Relaxed structures: C2/m MgMoO4(110) on R3m InSe(0001)

2 cells of MgMoO4(110) on 7 of InSe(0001), with [1-10] along [10-10]; the film is strained by +3.5% and +0.5% in the plane and −1.3% along its normal. The learned potential PET-MAD placed the film on the substrate, for up to three pairs of terminations. DFT then relaxed up to 6 Å on each side of the interface, with the rest of the substrate held and the rest of the film rigid, and the same atoms of each slab alone.

The interface (42 In, 24 Mg, 24 Mo, 96 O and 42 Se atoms), relaxed in r2SCAN+rVV10:
228
Lattice="0 6.9663 0 -14.077 -3.4832 0 0 0 57.6" pbc="T T F"
Se -14.072 -3.477 7.239
Se -12.061 0.006 7.239
Se -8.039 0.006 7.239
Se -4.017 0.006 7.239
Se -10.05 3.489 7.239
Se -6.028 3.489 7.239
Se -2.006 3.489 7.239
In -14.072 -1.155 8.512
In -10.05 -1.155 8.512
In -6.028 -1.155 8.512
In -12.061 2.328 8.512
In -8.039 2.328 8.512
In -4.017 2.328 8.512
In -2.006 5.812 8.512
In -10.055 -1.161 11.308
In -6.033 -1.161 11.308
In -12.066 2.322 11.308
In -8.044 2.322 11.308
In -4.022 2.322 11.308
In 0 2.322 11.308
In -2.011 5.805 11.308
Se -12.066 0 12.578
Se -8.044 0 12.578
Se -4.022 0 12.578
Se 0 0 12.578
Se -10.055 3.483 12.578
Se -6.033 3.483 12.578
Se -2.011 3.483 12.578
Se -10.055 -1.161 15.683
Se -6.033 -1.161 15.683
Se -12.066 2.322 15.683
Se -8.044 2.322 15.683
Se -4.022 2.322 15.683
Se 0 2.322 15.683
Se -2.011 5.805 15.683
In -12.066 -2.322 16.952
In -10.055 1.161 16.952
In -6.033 1.161 16.952
In -2.011 1.161 16.952
In -8.044 4.644 16.952
In -4.022 4.644 16.952
In 0 4.644 16.952
In -12.066 -2.322 19.74
In -10.055 1.161 19.74
In -6.033 1.161 19.74
In -2.011 1.161 19.74
In -8.044 4.644 19.74
In -4.022 4.644 19.74
In 0 4.644 19.74
Se -10.055 -1.161 21.011
Se -6.033 -1.161 21.011
Se -12.066 2.322 21.011
Se -8.044 2.322 21.011
Se -4.022 2.322 21.011
Se 0 2.322 21.011
Se -2.011 5.805 21.011
Se -12.066 -2.322 24.115
Se -10.055 1.161 24.115
Se -6.033 1.161 24.115
Se -2.011 1.161 24.115
Se -8.044 4.644 24.115
Se -4.022 4.644 24.115
Se 0 4.644 24.115
In -12.07 -0.003 25.391
In -8.04 0.001 25.378
In -4.022 0 25.385
In -14.075 3.481 25.373
In -10.055 3.485 25.389
In -6.034 3.484 25.38
In -2.014 3.485 25.374
In -0.002 6.956 28.149
In -12.079 -0.013 28.192
In -8.055 0.004 28.165
In -4.017 0.002 28.172
In -10.056 3.472 28.182
In -6.037 3.512 28.164
In -2.033 3.491 28.151
Se -12.078 -2.355 29.447
Se -10.059 1.15 29.437
Se -6.024 1.186 29.422
Se -1.992 1.168 29.394
Se -0.035 4.641 29.433
Se -8.049 4.656 29.443
Se -4.031 4.652 29.435
O -10.421 2.951 32.225
O -3.42 1.146 32.282
O -5.773 -0.473 32.4
O -0.53 -0.103 32.391
O -12.759 1.319 32.421
O -7.59 1.635 32.423
O -9.928 0.077 32.614
Mg -5.426 1.601 32.616
O -1.14 2.764 32.579
Mg -12.44 3.388 32.626
O -5.199 3.639 32.59
O -2.896 5.308 32.59
O -12.264 -1.536 32.676
Mg -7.91 -0.43 32.816
O -8.144 4.485 32.768
Mg -0.867 4.802 32.763
Mo -1.773 1.161 32.928
Mo -8.825 2.885 32.988
Mo -4.608 5.228 33.048
Mo -11.635 0.044 33.101
O -1.93 0.917 34.648
O -5.254 1.713 34.6
O -12.277 3.451 34.602
O -9.08 2.558 34.682
O -0.694 4.495 34.73
O -7.728 -0.65 34.767
O -11.678 0.302 34.821
O -4.661 5.459 34.774
Mo -5.297 2.007 36.311
Mo -12.329 3.75 36.31
Mo -8.125 -0.934 36.434
Mo -1.08 4.284 36.414
O -1.827 2.733 36.647
O -8.857 4.466 36.612
O -11.737 -1.636 36.696
Mg -1.947 0.672 36.68
Mg -8.999 2.404 36.696
O -4.702 3.585 36.7
O -2.332 5.563 36.716
O -14.018 -3.295 36.816
O -9.382 0.327 36.765
Mg -11.505 0.381 36.815
O -6.985 1.93 36.82
Mg -4.468 5.602 36.789
O -4.165 0.773 37.1
O -11.203 2.515 37.1
O -6.51 -1.039 37.254
O -13.549 0.703 37.254
O -1.905 0.529 38.763
O -8.943 2.27 38.763
O -11.285 0.466 38.915
O -4.247 5.691 38.915
Mg -3.968 0.847 39.191
Mg -11.007 2.588 39.191
Mg -6.466 -1.211 39.322
O -8.509 -0.824 39.256
Mg -13.504 0.53 39.322
O -6.134 0.855 39.305
O -13.173 2.596 39.305
O -1.471 4.4 39.256
O -10.861 -2.341 39.427
O -13.614 -1.534 39.367
O -3.823 2.884 39.427
O -6.576 3.691 39.367
Mo -0.314 0.419 39.629
Mo -7.353 2.161 39.629
Mo -10.201 -0.772 39.765
Mo -3.163 4.453 39.765
O -3.776 0.855 41.177
O -10.814 2.597 41.177
O -6.258 -1.494 41.319
O -13.297 0.248 41.319
O -0.713 0.224 41.315
O -7.751 1.965 41.315
O -10.232 -0.383 41.459
O -3.194 4.841 41.459
Mo -3.81 1.241 42.872
Mo -10.848 2.982 42.872
Mo -13.696 0.047 43.003
Mo -6.658 5.272 43.003
O -10.185 -2.416 43.211
O -3.146 2.808 43.211
O -7.867 -0.383 43.33
Mg -0.503 -0.06 43.312
Mg -7.541 1.682 43.312
O -0.404 2.004 43.266
O -7.442 3.746 43.266
O -0.829 4.842 43.33
Mg -10.039 -0.377 43.444
O -5.5 1.294 43.382
O -12.538 3.035 43.382
Mg -3 4.847 43.444
O -2.722 0.004 43.717
O -9.76 1.746 43.717
O -12.106 -0.066 43.871
O -5.067 5.159 43.871
O -7.5 1.501 45.38
O -0.462 6.726 45.38
O -9.842 -0.303 45.532
O -2.804 4.922 45.532
O -7.029 -1.486 45.8
Mg -2.525 0.078 45.808
O -14.067 0.255 45.8
Mg -9.563 1.819 45.808
Mg -12.056 -0.207 45.947
O -4.643 0.125 45.884
O -11.682 1.866 45.884
O -2.27 2.093 45.918
O -9.309 3.834 45.918
Mg -5.018 5.017 45.947
O -12.179 -2.264 45.965
O -5.14 2.961 45.965
Mo -5.885 1.41 46.202
Mo -12.924 3.151 46.202
Mo -8.716 -1.553 46.304
Mo -1.677 3.672 46.304
O -2.346 0.209 47.826
O -9.385 1.951 47.826
O -6.264 1.186 47.883
O -13.303 2.928 47.883
O -8.75 -1.269 48.014
O -12.052 -0.448 47.96
O -1.711 3.956 48.014
O -5.013 4.776 47.96
Mo -2.375 0.444 49.555
Mo -9.413 2.185 49.555
Mo -12.248 -0.707 49.678
Mo -5.209 4.518 49.678
Mg -6.108 0.875 49.837
Mg -13.146 2.617 49.837
O -12.892 -2.308 50.003
Mg -8.606 -1.145 49.978
O -4.08 0.38 50.034
O -1.783 2.035 50.002
O -11.118 2.122 50.034
O -5.853 2.917 50.003
O -8.822 3.777 50.002
Mg -1.568 4.079 49.978
O -6.448 -1.177 50.206
O -13.486 0.564 50.206
O -8.255 0.911 50.202
O -1.217 6.136 50.202
O -10.621 -0.708 50.366
O -3.582 4.516 50.366

The strained slab of C2/m MgMoO4(110) alone (24 Mg, 24 Mo and 96 O atoms), relaxed in r2SCAN+rVV10:
144
Lattice="0 6.9663 0 -14.077 -3.4832 0 0 0 32" pbc="T T F"
O -3.393 1.169 6.931
O -10.431 2.91 6.931
O -5.758 -0.447 7.093
O -0.537 -0.106 7.099
O -12.797 1.294 7.093
O -7.575 1.636 7.099
O -12.244 -1.572 7.286
O -9.945 0.082 7.272
Mg -5.406 1.613 7.33
O -1.123 2.76 7.321
Mg -12.444 3.355 7.33
O -5.205 3.653 7.286
O -8.161 4.501 7.321
O -2.906 5.306 7.272
Mg -7.92 -0.422 7.482
Mg -0.881 4.802 7.482
Mo -1.774 1.159 7.637
Mo -8.812 2.901 7.637
Mo -11.651 0.016 7.744
Mo -4.613 5.24 7.744
O -5.242 1.723 9.297
O -12.281 3.465 9.297
O -7.745 -0.712 9.437
O -1.977 0.895 9.351
O -9.016 2.636 9.351
O -0.707 4.513 9.437
O -11.696 0.245 9.472
O -4.658 5.469 9.472
Mo -5.295 2.013 11.008
Mo -12.333 3.755 11.008
Mo -8.129 -0.94 11.118
Mo -1.09 4.285 11.118
O -1.833 2.731 11.34
O -8.872 4.472 11.34
O -11.74 -1.635 11.401
O -9.379 0.338 11.424
Mg -1.956 0.669 11.372
Mg -8.994 2.411 11.372
O -4.701 3.59 11.401
O -2.341 5.562 11.424
O -14.023 -3.292 11.509
Mg -11.509 0.381 11.48
O -6.984 1.932 11.509
Mg -4.47 5.605 11.48
O -4.167 0.772 11.785
O -11.206 2.514 11.785
O -6.513 -1.04 11.939
O -13.551 0.702 11.939
O -1.907 0.528 13.447
O -8.945 2.269 13.447
O -11.287 0.465 13.599
O -4.249 5.689 13.599
O -8.511 -0.826 13.941
Mg -3.97 0.846 13.876
Mg -11.009 2.587 13.876
O -1.473 4.399 13.941
Mg -6.468 -1.212 14.006
Mg -13.507 0.529 14.006
O -6.136 0.854 13.989
O -13.175 2.595 13.989
O -10.864 -2.342 14.111
O -13.617 -1.535 14.052
O -3.825 2.883 14.111
O -6.578 3.69 14.052
Mo -0.316 0.418 14.314
Mo -7.355 2.159 14.314
Mo -10.203 -0.773 14.449
Mo -3.165 4.452 14.449
O -3.778 0.854 15.862
O -10.816 2.596 15.862
O -6.261 -1.495 16.004
O -13.299 0.247 16.004
O -0.715 0.223 15.999
O -7.754 1.964 15.999
O -10.235 -0.385 16.144
O -3.196 4.84 16.144
Mo -3.812 1.24 17.557
Mo -10.85 2.981 17.557
Mo -13.698 0.046 17.688
Mo -6.66 5.271 17.688
O -10.187 -2.417 17.895
O -3.148 2.807 17.895
O -7.869 -0.384 18.015
Mg -0.505 -0.061 17.996
Mg -7.544 1.681 17.996
O -0.406 2.003 17.951
O -7.445 3.745 17.951
O -0.831 4.841 18.015
Mg -10.041 -0.379 18.128
O -5.502 1.292 18.067
O -12.54 3.034 18.067
Mg -3.003 4.846 18.128
O -2.724 0.003 18.402
O -9.762 1.745 18.402
O -12.108 -0.067 18.556
O -5.07 5.157 18.556
O -7.502 1.5 20.065
O -0.464 6.725 20.065
O -9.844 -0.304 20.216
O -2.806 4.92 20.216
O -7.031 -1.487 20.484
Mg -2.527 0.077 20.493
O -14.069 0.254 20.484
Mg -9.566 1.818 20.493
O -12.181 -2.265 20.649
Mg -12.059 -0.208 20.632
O -4.646 0.124 20.569
O -11.684 1.865 20.569
O -2.272 2.092 20.603
O -5.143 2.96 20.649
O -9.311 3.833 20.603
Mg -5.02 5.016 20.632
Mo -5.888 1.409 20.886
Mo -12.926 3.15 20.886
Mo -8.718 -1.554 20.988
Mo -1.679 3.671 20.988
O -2.348 0.208 22.511
O -9.387 1.95 22.511
O -12.054 -0.449 22.645
O -6.266 1.185 22.568
O -13.305 2.926 22.568
O -5.016 4.775 22.645
O -8.752 -1.27 22.699
O -1.714 3.954 22.699
Mo -2.377 0.442 24.24
Mo -9.415 2.184 24.24
Mo -12.25 -0.708 24.363
Mo -5.211 4.517 24.363
Mg -6.11 0.874 24.522
Mg -13.149 2.616 24.522
O -12.894 -2.309 24.688
Mg -8.608 -1.147 24.663
O -4.082 0.379 24.719
O -1.785 2.034 24.687
O -11.12 2.121 24.719
O -5.855 2.916 24.688
O -8.824 3.776 24.687
Mg -1.57 4.078 24.663
O -6.45 -1.178 24.89
O -13.488 0.563 24.89
O -8.257 0.91 24.887
O -1.219 6.135 24.887
O -10.623 -0.71 25.051
O -3.585 4.515 25.051
